Relaxed surfaces of Ga2SnO4 (Ama2)

Miller indices refer to the conventional cell with roughly a = 8.6 Å, b = 9.6 Å, c = 5.3 Å. A slab's termination, or an adsorbate's site, needn't be the most stable one. Unless it was free, the lattice is the bulk crystal's, which may come from another functional.

A (131) slab (32 Ga, 64 O and 16 Sn atoms), relaxed in r2SCAN with the first 44 atoms held:
112
Lattice="9.9079 0 0 1.8459 16.3163 0 0 0 24.6551" pbc="T T F"
O 2.229 4.901 10.49
O 8.106 13.059 10.49
O 9.797 3.098 10.661
O 5.766 11.256 10.661
O 1.699 0.551 11.056
O 7.576 8.709 11.056
Sn 10.303 8.114 11.18
Sn 6.272 16.272 11.18
Ga 3.239 6.258 11.294
Ga 9.116 14.416 11.294
O 9.463 6.059 11.377
O 5.432 14.217 11.377
Ga 5.325 3.947 11.502
O 7.183 4.177 11.49
Ga 11.202 12.105 11.502
O 3.152 12.335 11.49
Sn 8.036 2.267 11.744
Sn 4.005 10.425 11.744
O 5.309 2.335 12.348
O 4.509 5.38 12.314
O 2.156 7.344 12.307
O 1.278 10.493 12.348
O 10.386 13.539 12.314
O 8.033 15.502 12.307
Ga 8.193 5.364 12.528
Ga 4.162 13.522 12.528
Ga 1.715 0.25 12.851
Ga 7.591 8.408 12.851
O 3.573 0.31 13.074
O 9.45 8.469 13.074
O 7.11 6.665 13.244
O 3.079 14.824 13.244
O 8.92 4.118 13.64
O 4.889 12.277 13.64
Sn 1.738 3.524 13.763
Sn 7.615 11.682 13.763
Ga 4.582 1.667 13.877
Ga 10.459 9.825 13.877
O 0.899 1.468 13.96
O 6.776 9.627 13.96
Ga 2.637 7.514 14.086
O 4.496 7.744 14.074
Ga 8.514 15.672 14.086
O 10.373 15.903 14.074
O 5.081 2.47 7.397
O 10.569 9.541 7.741
O 3.387 9.943 7.715
O 5.35 16.145 7.767
O 7.071 4.688 7.871
O 8.495 15.832 7.946
Ga 3.694 1.566 7.98
Ga 8.529 5.621 8.103
Ga 6.84 15.191 8.088
O 8.143 7.398 8.299
O 10.163 5.153 8.533
Ga 9.162 8.88 8.517
O 6.366 13.52 8.492
Ga 6.221 3.245 8.586
Sn 3.172 4.66 8.58
Sn 9.046 12.376 8.586
Ga 1.922 10.441 8.708
O 9.788 0.672 8.849
O 2.367 2.501 8.813
Ga 3.9 8.73 8.948
O 8.198 10.433 8.917
Ga 7.849 0.415 8.959
O 5.75 8.751 9.064
O 7.223 2.017 9.599
O 10.867 11.822 9.64
O 4.877 3.937 9.719
O 3.954 6.961 9.685
Ga 0.976 1.854 9.838
Sn 2.386 15.195 9.775
Sn 6.345 6.94 9.865
Ga 6.793 9.972 9.96
O 2.781 9.595 10.206
Ga 6.253 13.007 10.238
O 10.199 15.402 10.194
Ga 10.324 4.821 10.328
Sn 11.353 14.054 14.522
Sn 5.556 6.035 14.586
O 3.556 2.838 14.846
O 2.17 5.903 14.771
O 1.889 8.994 14.827
O 5.86 0.81 14.88
O 9.353 10.935 14.86
Ga 9.513 0.824 15.111
Ga 5.535 8.968 15.15
O 8.449 14.219 15.175
Ga 9.075 3.942 15.478
Ga 4.844 12.065 15.457
O 0.976 3.527 15.648
O 6.721 12.037 15.643
O 8.436 2.184 15.823
O 6.417 7.525 15.911
O 4.468 10.274 15.877
O 2.199 15.711 16.028
Ga 4.139 3.857 16.301
Ga 1.452 5.237 16.325
O 4.027 13.427 16.286
O 9.45 5.529 16.448
Ga 8.095 12.99 16.388
O 5.752 3.259 16.744
Sn 6.643 1.482 16.818
Sn 2.698 9.297 16.833
Ga 9.688 10.608 16.777
O 9.168 8.875 16.93
O 1.564 10.876 16.981
O 2.972 4.803 17.252
Sn 3.594 15.021 17.332
Sn 8.083 7.274 17.364
O 8.917 12.077 17.606
